Relaxed crystal structures

Sr3Ni2O6 (I4/mmm), relaxed in r2SCAN:
{"group": "I4/mmm", "cell": {"a": 3.773, "c": 20.158}, "sites": [["Sr", "2a", 0, 0, 0], ["Sr", "4e", 0, 0, 0.181], ["Ni", "4e", 0, 0, 0.3986], ["O", "4e", 0, 0, 0.304], ["O", "8g", 0, 0.5, 0.0853]]}

Na5Ni9O16 (P2/m), relaxed in r2SCAN+U:
{"group": "P2/m", "cell": {"a": 5.115, "b": 11.482, "c": 5.394, "beta": 108.42}, "sites": [["Na", "1a", 0, 0, 0], ["Na", "2i", 0, 0.2564, 0], ["Na", "2j", 0.5, 0.1365, 0], ["Ni", "1b", 0, 0.5, 0], ["Ni", "1g", 0.5, 0, 0.5], ["Ni", "1h", 0.5, 0.5, 0.5], ["Ni", "2k", 0, 0.1263, 0.5], ["Ni", "2k", 0, 0.3779, 0.5], ["Ni", "2l", 0.5, 0.2535, 0.5], ["O", "2m", 0.2136, 0, 0.6964], ["O", "2n", 0.1995, 0.5, 0.706], ["O", "4o", 0.2083, 0.2514, 0.6891], ["O", "4o", 0.2406, 0.3852, 0.2988], ["O", "4o", 0.2486, 0.1262, 0.3034]]}

SrGdNiO4 (I4mm), relaxed in r2SCAN:
{"group": "I4mm", "cell": {"a": 3.762, "c": 12.102}, "sites": [["Sr", "2a", 0, 0, 0], ["Gd", "2a", 0, 0, 0.2797], ["Ni", "2a", 0, 0, 0.6394], ["O", "2a", 0, 0, 0.4687], ["O", "2a", 0, 0, 0.803], ["O", "4b", 0, 0.5, 0.1525]]}
